Relaxed structures: Cmcm Pd3Te2(110) on Im-3m W(111)

2 cells of Pd3Te2(110) on 6 of W(111), with [001] along [1-21]; the film is strained by +1.0% and −2.9% in the plane and +1.6% along its normal. The learned potential PET-MAD placed the film on the substrate, for up to three pairs of terminations. DFT then relaxed up to 6 Å on each side of the interface, with the rest of the substrate held and the rest of the film rigid, and the same atoms of each slab alone.

The interface (48 Pd, 32 Te and 78 W atoms), relaxed in r2SCAN+rVV10:
158
Lattice="0 7.7376 0 -13.4019 0 0 0 0 40.32" pbc="T T F"
W -11.163 3.865 7.309
W -6.696 3.865 7.309
W -2.229 3.865 7.309
W -13.397 7.734 7.309
W -8.93 7.734 7.309
W -4.463 7.734 7.309
W -11.162 1.286 8.039
W -6.694 1.286 8.039
W -2.227 1.286 8.039
W -13.395 5.154 8.039
W -8.928 5.154 8.039
W -4.461 5.154 8.039
W -13.398 2.573 8.826
W -8.93 2.573 8.826
W -4.463 2.573 8.826
W -11.164 6.442 8.826
W -6.697 6.442 8.826
W -2.229 6.442 8.826
W -11.164 3.867 9.796
W -6.697 3.867 9.796
W -2.23 3.867 9.796
W -13.398 7.735 9.796
W -8.931 7.735 9.796
W -4.463 7.735 9.796
W -11.165 1.288 10.712
W -6.698 1.288 10.712
W -2.231 1.288 10.712
W -13.399 5.157 10.712
W -8.932 5.157 10.712
W -4.464 5.157 10.712
W -13.4 2.579 11.622
W -8.933 2.579 11.622
W -4.465 2.579 11.622
W -11.166 6.447 11.622
W -6.699 6.447 11.622
W -2.232 6.447 11.622
W -8.935 0 12.545
W -4.467 0 12.545
W 0 0 12.545
W -11.168 3.869 12.545
W -6.701 3.869 12.545
W -2.234 3.869 12.545
W -11.165 1.297 13.464
W -6.702 1.292 13.455
W -2.232 1.285 13.473
W -13.398 5.16 13.469
W -8.939 5.165 13.457
W -4.464 5.161 13.454
W -4.462 2.573 14.345
W -6.699 6.453 14.348
W -8.941 2.582 14.363
W 0 2.583 14.351
W -2.236 6.443 14.378
W -11.175 6.455 14.373
W -8.938 0.008 15.298
W -0.004 0 15.297
W -11.155 3.887 15.323
W -6.709 3.883 15.268
W -2.227 3.86 15.297
W -4.465 7.728 15.305
W -11.171 1.294 16.183
W -6.714 1.299 16.151
W -2.242 1.27 16.229
W -4.472 5.137 16.154
W -8.928 5.17 16.157
W -0.002 5.163 16.185
W -13.386 2.578 17.053
W -4.46 2.571 17.054
W -11.178 6.476 17.149
W -6.68 6.467 17.113
W -8.938 2.591 17.151
W -2.262 6.403 17.158
W -6.641 3.841 17.846
W -4.407 0.071 17.918
W -0.085 0.12 17.937
W -2.233 3.696 17.943
W -11.181 3.904 17.93
W -8.961 7.718 17.903
Pd -4.345 5.163 18.836
Pd -11.156 1.183 18.916
Pd -6.71 1.281 18.869
Pd -8.83 5.138 18.855
Te -0.129 5.337 19.039
Pd -4.161 2.296 19.703
Pd -13.243 2.796 19.711
Te -6.571 6.425 19.848
Pd -2.695 7.268 19.831
Pd -11.155 6.192 19.884
Te -9.011 2.609 20.027
Pd -6.61 3.68 20.445
Pd -0.027 0.018 20.591
Pd -2.258 4.568 20.58
Pd -8.848 7.678 20.634
Te -1.865 1.886 21.021
Te -11.509 4.181 21.889
Te -11.231 0.345 21.982
Te -4.744 0.386 22.049
Te -4.583 4.193 22.034
Te -1.519 6.175 22.722
Te -8.242 6.13 22.851
Pd -0.526 3.673 22.951
Pd -7.197 0.853 23.184
Pd -7.142 3.723 23.239
Pd -0.422 0.847 23.288
Pd -12.336 6.144 23.551
Pd -5.628 6.146 23.616
Pd -11.451 2.329 23.907
Pd -4.758 2.284 23.927
Pd -9.938 4.755 24.393
Pd -3.237 4.755 24.393
Pd -9.938 7.578 24.392
Pd -3.237 7.578 24.392
Te -8.849 2.297 24.678
Te -2.148 2.297 24.678
Te -12.442 0.366 25.658
Te -5.741 0.366 25.658
Te -12.447 4.23 25.657
Te -5.746 4.23 25.657
Te -9.337 6.166 26.633
Te -2.636 6.166 26.633
Pd -8.246 0.884 26.918
Pd -1.545 0.884 26.918
Pd -8.247 3.705 26.921
Pd -1.546 3.705 26.921
Pd -6.766 6.165 27.407
Pd -0.065 6.165 27.407
Pd -12.564 2.298 27.681
Pd -5.863 2.298 27.681
Pd -11.091 4.755 28.178
Pd -4.39 4.755 28.178
Pd -11.089 7.577 28.181
Pd -4.388 7.577 28.181
Te -9.992 2.296 28.561
Te -3.291 2.296 28.561
Te -6.914 0.398 29.367
Te -0.213 0.398 29.367
Te -6.915 4.196 29.369
Te -0.214 4.196 29.369
Te -10.413 6.162 30.432
Te -3.712 6.162 30.432
Pd -9.42 0.888 30.931
Pd -2.719 0.888 30.931
Pd -9.418 3.698 30.928
Pd -2.717 3.698 30.928
Pd -7.809 6.164 31.101
Pd -1.108 6.164 31.101
Pd -6.963 2.295 31.507
Pd -0.262 2.295 31.507
Pd -12.138 4.688 31.777
Pd -5.437 4.688 31.777
Pd -12.137 7.642 31.772
Pd -5.436 7.642 31.772
Te -11.113 2.295 32.525
Te -4.412 2.295 32.525
Te -7.758 0.257 33.028
Te -1.057 0.257 33.028
Te -7.765 4.332 33.028
Te -1.064 4.332 33.028

The strained slab of Cmcm Pd3Te2(110) alone (48 Pd and 32 Te atoms), relaxed in r2SCAN+rVV10:
80
Lattice="0 7.7376 0 -13.4019 0 0 0 0 28" pbc="T T F"
Te -0.573 6.189 6.952
Te -8.401 2.32 7.111
Te -7.343 6.189 7.164
Pd -13.054 0.774 7.894
Pd -13.055 3.869 7.896
Pd -6.508 0.893 8.194
Pd -10.726 2.321 8.221
Pd -6.508 3.747 8.194
Pd -11.531 6.19 8.18
Pd -4.914 6.189 8.171
Pd -4.016 2.321 8.325
Pd -9.081 4.71 8.63
Pd -2.355 4.807 8.554
Pd -2.355 7.572 8.551
Pd -9.081 7.67 8.628
Te -1.437 2.32 8.862
Te -11.384 0.428 9.931
Te -4.653 0.361 9.938
Te -11.383 4.214 9.932
Te -4.654 4.281 9.938
Te -8.295 6.191 10.777
Te -1.557 6.19 10.796
Pd -7.176 0.898 11.096
Pd -0.478 0.893 11.142
Pd -7.177 3.745 11.096
Pd -0.479 3.749 11.141
Pd -12.366 6.19 11.591
Pd -5.688 6.19 11.628
Pd -4.75 2.322 11.873
Pd -11.455 2.322 11.967
Pd -9.967 4.779 12.365
Pd -3.266 4.779 12.365
Pd -9.966 7.602 12.365
Pd -3.265 7.602 12.365
Te -8.877 2.321 12.65
Te -2.177 2.321 12.65
Te -12.471 0.39 13.63
Te -5.77 0.39 13.63
Te -12.476 4.254 13.629
Te -5.775 4.254 13.629
Te -9.365 6.19 14.606
Te -2.664 6.19 14.606
Pd -8.275 0.908 14.891
Pd -1.574 0.908 14.891
Pd -8.275 3.728 14.894
Pd -1.574 3.728 14.894
Pd -6.795 6.189 15.38
Pd -0.094 6.189 15.38
Pd -12.592 2.322 15.654
Pd -5.891 2.322 15.654
Pd -11.119 4.779 16.151
Pd -4.418 4.779 16.151
Pd -11.118 7.601 16.153
Pd -4.417 7.601 16.153
Te -10.021 2.32 16.534
Te -3.32 2.32 16.534
Te -6.942 0.422 17.34
Te -0.241 0.422 17.34
Te -6.943 4.22 17.342
Te -0.242 4.22 17.342
Te -10.442 6.186 18.405
Te -3.741 6.186 18.405
Pd -9.448 0.912 18.904
Pd -2.748 0.912 18.904
Pd -9.446 3.722 18.901
Pd -2.745 3.722 18.901
Pd -7.838 6.188 19.073
Pd -1.137 6.188 19.073
Pd -6.992 2.319 19.479
Pd -0.291 2.319 19.479
Pd -12.165 7.666 19.745
Pd -5.464 7.666 19.745
Pd -12.167 4.712 19.75
Pd -5.466 4.712 19.75
Te -11.141 2.318 20.498
Te -4.44 2.318 20.498
Te -7.787 0.281 21
Te -1.086 0.281 21
Te -7.793 4.355 21.001
Te -1.092 4.355 21.001

The interface (48 Pd, 32 Te and 78 W atoms), relaxed in r2SCAN+rVV10:
158
Lattice="0 7.7376 0 -13.4019 0 0 0 0 40.32" pbc="T T F"
W -11.163 3.865 7.027
W -6.696 3.865 7.027
W -2.229 3.865 7.027
W -13.397 7.734 7.027
W -8.93 7.734 7.027
W -4.463 7.734 7.027
W -11.162 1.286 7.757
W -6.694 1.286 7.757
W -2.227 1.286 7.757
W -13.395 5.154 7.757
W -8.928 5.154 7.757
W -4.461 5.154 7.757
W -13.398 2.573 8.545
W -8.93 2.573 8.545
W -4.463 2.573 8.545
W -11.164 6.442 8.545
W -6.697 6.442 8.545
W -2.229 6.442 8.545
W -11.164 3.867 9.514
W -6.697 3.867 9.514
W -2.23 3.867 9.514
W -13.398 7.735 9.514
W -8.931 7.735 9.514
W -4.463 7.735 9.514
W -11.165 1.288 10.43
W -6.698 1.288 10.43
W -2.231 1.288 10.43
W -13.399 5.157 10.43
W -8.932 5.157 10.43
W -4.464 5.157 10.43
W -13.4 2.579 11.34
W -8.933 2.579 11.34
W -4.465 2.579 11.34
W -11.166 6.447 11.34
W -6.699 6.447 11.34
W -2.232 6.447 11.34
W -8.935 0 12.263
W -4.467 0 12.263
W 0 0 12.263
W -11.168 3.869 12.263
W -6.701 3.869 12.263
W -2.234 3.869 12.263
W -11.164 1.286 13.192
W -6.706 1.301 13.184
W -2.233 1.296 13.188
W -8.927 5.164 13.179
W -4.477 5.163 13.182
W -0.002 5.158 13.178
W -13.398 2.578 14.06
W -8.942 2.589 14.087
W -4.468 2.596 14.092
W -11.165 6.435 14.072
W -2.237 6.443 14.059
W -6.703 6.454 14.109
W -8.936 0.01 15.014
W -4.474 0.021 14.993
W -11.163 3.863 15.009
W -6.706 3.886 15.035
W -2.244 3.869 15.014
W -13.396 7.73 14.996
W -11.162 1.29 15.911
W -6.693 1.309 15.856
W -2.251 1.277 15.887
W -13.399 5.137 15.904
W -8.938 5.16 15.896
W -4.473 5.181 15.908
W -2.238 6.448 16.744
W -13.386 2.569 16.752
W -11.168 6.389 16.783
W -8.993 2.611 16.867
W -4.448 2.625 16.864
W -6.686 6.472 16.877
W -8.987 0.032 17.62
W -4.412 0.041 17.647
W -6.749 3.91 17.65
W -2.188 3.922 17.621
W -13.398 7.581 17.562
W -11.264 3.814 17.686
Pd -8.996 5.186 18.594
Te -6.814 1.27 18.7
Pd -4.578 5.109 18.716
Te -1.067 1.69 19.132
Pd -1.986 6.26 19.312
Te -11.219 7.442 19.387
Pd -9.947 2.165 19.451
Pd -3.55 2.456 19.487
Pd -7.657 3.614 20.297
Te -4.084 7.531 20.291
Pd -1.117 3.927 20.389
Pd -8.698 7.426 20.374
Te -11.822 3.87 20.58
Pd -6.29 6.135 20.929
Pd -13.144 6.353 20.938
Te -5.158 3.724 21.151
Pd -6.384 1.304 21.422
Pd -12.96 1.591 21.37
Te -8.944 1.761 22.234
Te -8.72 5.477 22.191
Te -1.98 5.607 22.321
Te -2.099 1.77 22.47
Pd -11.25 4.921 23.08
Te -12.298 7.439 23.209
Te -5.662 7.437 23.327
Pd -4.535 5.005 23.428
Pd -11.305 2.18 23.608
Pd -4.61 2.205 23.579
Pd -9.755 7.453 23.913
Pd -3.081 7.514 23.996
Pd -8.907 3.647 24.281
Pd -2.176 3.683 24.297
Pd -7.405 1.199 24.734
Pd -0.704 1.199 24.734
Pd -7.404 6.113 24.733
Pd -0.703 6.113 24.733
Te -13.016 3.657 25.019
Te -6.315 3.657 25.019
Te -9.914 1.724 25.998
Te -3.213 1.724 25.998
Te -9.909 5.588 25.999
Te -3.208 5.588 25.999
Te -6.803 7.525 26.974
Te -0.102 7.525 26.974
Pd -12.414 2.249 27.262
Pd -5.713 2.249 27.262
Pd -12.414 5.069 27.259
Pd -5.713 5.069 27.259
Pd -10.934 7.526 27.749
Pd -4.233 7.526 27.749
Pd -9.975 3.613 27.975
Pd -3.274 3.613 27.975
Pd -8.524 6.103 28.473
Pd -1.823 6.103 28.473
Pd -8.527 1.174 28.567
Pd -1.826 1.174 28.567
Te -7.433 3.653 28.863
Te -0.732 3.653 28.863
Te -11.006 5.514 29.622
Te -4.305 5.514 29.622
Te -11.107 1.731 29.803
Te -4.406 1.731 29.803
Te -7.724 7.4 30.77
Te -1.023 7.4 30.77
Pd -6.805 2.147 31.076
Pd -0.104 2.147 31.076
Pd -6.787 4.912 31.252
Pd -0.086 4.912 31.252
Pd -11.841 7.457 31.408
Pd -5.141 7.457 31.408
Pd -9.486 1.196 31.823
Pd -2.786 1.196 31.823
Pd -11.08 3.526 31.797
Pd -4.379 3.526 31.797
Pd -9.497 5.898 31.998
Pd -2.796 5.898 31.998
Te -8.543 3.484 32.774
Te -1.843 3.484 32.774
Te -11.798 5.596 33.303
Te -5.097 5.596 33.303

The strained slab of Cmcm Pd3Te2(110) alone (48 Pd and 32 Te atoms), relaxed in r2SCAN+rVV10:
80
Lattice="0 7.7376 0 -13.4019 0 0 0 0 28" pbc="T T F"
Te -8.069 1.735 6.741
Te -1.369 1.735 6.74
Te -11.369 7.375 7.218
Te -4.669 7.375 7.219
Pd -10.388 2.028 8.01
Pd -3.687 2.028 8.011
Pd -10.426 5.113 8.201
Pd -3.725 5.114 8.202
Pd -8.85 7.435 8.271
Pd -2.149 7.435 8.269
Pd -8.031 3.625 8.584
Pd -1.329 3.624 8.584
Pd -13.092 1.039 8.738
Pd -6.392 1.039 8.741
Pd -13.106 6.007 8.929
Pd -6.406 6.007 8.93
Te -12.157 3.525 9.226
Te -5.457 3.525 9.225
Te -8.791 5.596 10.205
Te -2.089 5.596 10.204
Te -8.911 1.699 10.417
Te -2.211 1.699 10.418
Te -12.431 7.549 11.123
Te -5.729 7.548 11.124
Pd -11.336 5.083 11.427
Pd -4.634 5.082 11.426
Pd -11.343 2.274 11.556
Pd -4.643 2.274 11.555
Pd -9.887 7.484 12.023
Pd -3.186 7.484 12.024
Pd -8.907 3.688 12.305
Pd -2.206 3.688 12.305
Pd -7.44 1.214 12.743
Pd -0.739 1.214 12.743
Pd -7.439 6.128 12.742
Pd -0.738 6.128 12.742
Te -13.051 3.672 13.028
Te -6.35 3.672 13.028
Te -9.948 1.739 14.007
Te -3.248 1.739 14.007
Te -9.943 5.603 14.008
Te -3.242 5.603 14.008
Te -6.838 7.54 14.984
Te -0.137 7.54 14.984
Pd -12.449 2.264 15.271
Pd -5.748 2.264 15.271
Pd -12.448 5.084 15.268
Pd -5.747 5.084 15.268
Pd -10.968 7.541 15.758
Pd -4.268 7.541 15.758
Pd -10.01 3.628 15.985
Pd -3.309 3.628 15.985
Pd -8.559 6.118 16.482
Pd -1.858 6.118 16.482
Pd -8.562 1.189 16.576
Pd -1.861 1.189 16.576
Te -7.468 3.667 16.872
Te -0.767 3.667 16.872
Te -11.041 5.529 17.631
Te -4.34 5.529 17.631
Te -11.142 1.746 17.812
Te -4.441 1.746 17.812
Te -7.759 7.415 18.779
Te -1.058 7.415 18.779
Pd -6.84 2.162 19.085
Pd -0.139 2.162 19.085
Pd -6.821 4.927 19.261
Pd -0.121 4.927 19.261
Pd -11.876 7.471 19.417
Pd -5.175 7.471 19.417
Pd -9.521 1.211 19.832
Pd -2.82 1.211 19.832
Pd -11.115 3.541 19.806
Pd -4.414 3.541 19.806
Pd -9.532 5.913 20.007
Pd -2.831 5.913 20.007
Te -8.578 3.498 20.783
Te -1.877 3.498 20.783
Te -11.833 5.611 21.313
Te -5.132 5.611 21.313

The interface (48 Pd, 32 Te and 78 W atoms), relaxed in r2SCAN+rVV10:
158
Lattice="0 7.7376 0 -13.4019 0 0 0 0 40.32" pbc="T T F"
W -11.163 3.865 7.113
W -6.696 3.865 7.113
W -2.229 3.865 7.113
W -13.397 7.734 7.113
W -8.93 7.734 7.113
W -4.463 7.734 7.113
W -11.162 1.286 7.843
W -6.694 1.286 7.843
W -2.227 1.286 7.843
W -13.395 5.154 7.843
W -8.928 5.154 7.843
W -4.461 5.154 7.843
W -13.398 2.573 8.63
W -8.93 2.573 8.63
W -4.463 2.573 8.63
W -11.164 6.442 8.63
W -6.697 6.442 8.63
W -2.229 6.442 8.63
W -11.164 3.867 9.6
W -6.697 3.867 9.6
W -2.23 3.867 9.6
W -13.398 7.735 9.6
W -8.931 7.735 9.6
W -4.463 7.735 9.6
W -11.165 1.288 10.516
W -6.698 1.288 10.516
W -2.231 1.288 10.516
W -13.399 5.157 10.516
W -8.932 5.157 10.516
W -4.464 5.157 10.516
W -13.4 2.579 11.426
W -8.933 2.579 11.426
W -4.465 2.579 11.426
W -11.166 6.447 11.426
W -6.699 6.447 11.426
W -2.232 6.447 11.426
W -8.935 0 12.349
W -4.467 0 12.349
W 0 0 12.349
W -11.168 3.869 12.349
W -6.701 3.869 12.349
W -2.234 3.869 12.349
W -11.168 1.298 13.269
W -6.702 1.29 13.279
W -2.227 1.281 13.275
W -13.399 5.163 13.274
W -8.933 5.168 13.261
W -4.471 5.163 13.267
W -4.464 2.578 14.131
W -13.394 2.578 14.16
W -8.942 2.588 14.168
W -6.7 6.447 14.189
W -2.224 6.436 14.179
W -11.168 6.459 14.167
W -8.931 0.015 15.099
W -11.176 3.895 15.093
W -6.715 3.866 15.087
W -2.227 3.863 15.082
W -13.391 7.727 15.117
W -4.462 7.733 15.089
W -11.156 1.293 15.983
W -6.715 1.287 15.993
W -2.226 1.271 15.98
W -4.466 5.148 15.975
W -13.398 5.154 16.035
W -8.944 5.167 15.974
W -4.45 2.561 16.806
W -8.964 2.623 16.917
W -0.021 2.578 16.871
W -2.222 6.411 16.91
W -11.121 6.467 16.913
W -6.701 6.461 16.919
W -13.342 0.02 17.74
W -4.435 0.03 17.713
W -8.881 0.091 17.723
W -6.67 3.826 17.653
W -2.273 3.78 17.694
W -11.267 3.906 17.705
Pd -8.814 5.121 18.734
Te -11.11 1.468 18.925
Te -4.742 5.347 18.909
Pd -0.662 5.297 19.14
Te -5.113 2.125 19.439
Pd -7.982 2.277 19.423
Pd -0.708 2.314 19.41
Te -2.112 7.732 19.453
Te -11.414 5.851 19.634
Te -7.555 7.34 20.073
Pd -3.065 3.698 20.27
Pd -10.289 3.476 20.617
Pd -4.901 7.362 20.826
Pd -13.108 7.706 20.778
Pd -2.249 6.097 21.599
Te -0.85 3.778 21.674
Pd -9.114 5.938 21.681
Pd -9.033 1.129 21.833
Pd -2.142 1.366 21.787
Te -7.837 3.559 21.765
Te -11.586 1.477 22.622
Te -4.697 5.473 22.844
Te -4.709 1.537 22.935
Te -11.398 5.396 23.04
Te -8.29 7.359 23.811
Te -1.552 7.454 23.789
Pd -7.221 2.102 24.026
Pd -0.477 2.198 24.017
Pd -7.208 4.925 24.061
Pd -0.566 4.995 24.12
Pd -12.414 7.358 24.548
Pd -5.713 7.358 24.548
Pd -11.511 3.491 24.822
Pd -4.81 3.491 24.822
Pd -10.028 1.034 25.299
Pd -3.327 1.034 25.299
Pd -10.028 5.948 25.3
Pd -3.327 5.948 25.3
Te -8.939 3.49 25.585
Te -2.238 3.49 25.585
Te -12.532 1.559 26.565
Te -5.831 1.559 26.565
Te -12.537 5.423 26.564
Te -5.836 5.423 26.564
Te -9.427 7.359 27.541
Te -2.726 7.359 27.541
Pd -8.336 2.077 27.826
Pd -1.635 2.077 27.826
Pd -8.337 4.897 27.828
Pd -1.636 4.897 27.828
Pd -6.868 7.357 28.355
Pd -0.167 7.357 28.355
Pd -12.635 3.488 28.587
Pd -5.934 3.488 28.587
Pd -11.144 1.022 29.078
Pd -4.443 1.022 29.078
Pd -11.144 5.953 29.074
Pd -4.444 5.953 29.074
Te -10.068 3.487 29.367
Te -3.367 3.487 29.367
Te -7.011 1.595 30.318
Te -0.31 1.595 30.318
Te -7.01 5.378 30.319
Te -0.309 5.378 30.319
Te -10.262 7.35 31.323
Te -3.562 7.35 31.323
Pd -9.354 2.102 31.605
Pd -2.653 2.102 31.605
Pd -9.35 4.865 31.608
Pd -2.649 4.865 31.608
Pd -7.689 7.353 31.898
Pd -0.988 7.353 31.898
Pd -6.913 3.482 32.167
Pd -0.212 3.482 32.167
Pd -12.057 1.151 32.305
Pd -5.356 1.151 32.305
Pd -12.057 5.808 32.309
Pd -5.356 5.808 32.309
Te -11.129 3.479 33.244
Te -4.428 3.479 33.244

The strained slab of Cmcm Pd3Te2(110) alone (48 Pd and 32 Te atoms), relaxed in r2SCAN+rVV10:
80
Lattice="0 7.7376 0 -13.4019 0 0 0 0 28" pbc="T T F"
Te -10.521 1.596 7.015
Te -3.821 1.596 7.015
Te -10.521 5.313 7.015
Te -3.82 5.313 7.015
Te -7.241 7.323 7.528
Te -0.54 7.323 7.527
Pd -12.864 1.963 8.249
Pd -6.164 1.963 8.249
Pd -12.865 4.946 8.25
Pd -6.164 4.946 8.249
Pd -11.398 7.323 8.475
Pd -4.696 7.323 8.476
Pd -10.501 3.454 8.891
Pd -3.8 3.454 8.891
Pd -8.919 0.98 9.136
Pd -2.218 0.98 9.136
Pd -8.919 5.929 9.136
Pd -2.218 5.928 9.136
Te -7.912 3.454 9.548
Te -1.211 3.454 9.548
Te -11.422 1.498 10.661
Te -4.721 1.498 10.661
Te -11.422 5.409 10.661
Te -4.721 5.409 10.661
Te -8.291 7.322 11.46
Te -1.59 7.322 11.46
Pd -7.214 2.058 11.794
Pd -0.513 2.058 11.795
Pd -7.215 4.848 11.794
Pd -0.514 4.848 11.793
Pd -12.426 7.321 12.33
Pd -5.725 7.321 12.33
Pd -11.523 3.454 12.603
Pd -4.822 3.454 12.603
Pd -10.039 0.997 13.081
Pd -3.338 0.997 13.081
Pd -10.04 5.911 13.082
Pd -3.339 5.911 13.082
Te -8.95 3.453 13.367
Te -2.25 3.453 13.367
Te -12.544 1.522 14.347
Te -5.843 1.522 14.347
Te -12.549 5.386 14.346
Te -5.848 5.386 14.346
Te -9.438 7.322 15.323
Te -2.737 7.322 15.323
Pd -8.348 2.04 15.607
Pd -1.647 2.04 15.607
Pd -8.348 4.861 15.61
Pd -1.647 4.861 15.61
Pd -6.88 7.32 16.137
Pd -0.179 7.32 16.137
Pd -12.646 3.451 16.369
Pd -5.945 3.451 16.369
Pd -11.156 0.985 16.86
Pd -4.455 0.985 16.86
Pd -11.156 5.916 16.856
Pd -4.455 5.916 16.856
Te -10.079 3.45 17.149
Te -3.378 3.45 17.149
Te -7.023 1.558 18.1
Te -0.322 1.558 18.1
Te -7.021 5.341 18.101
Te -0.32 5.341 18.101
Te -10.274 7.313 19.105
Te -3.573 7.313 19.105
Pd -9.365 2.065 19.387
Pd -2.664 2.065 19.387
Pd -9.361 4.828 19.39
Pd -2.66 4.828 19.39
Pd -7.7 7.316 19.679
Pd -0.999 7.316 19.679
Pd -6.925 3.446 19.949
Pd -0.224 3.446 19.949
Pd -12.068 1.114 20.087
Pd -5.367 1.114 20.087
Pd -12.068 5.771 20.091
Pd -5.367 5.771 20.091
Te -11.14 3.442 21.026
Te -4.439 3.442 21.026
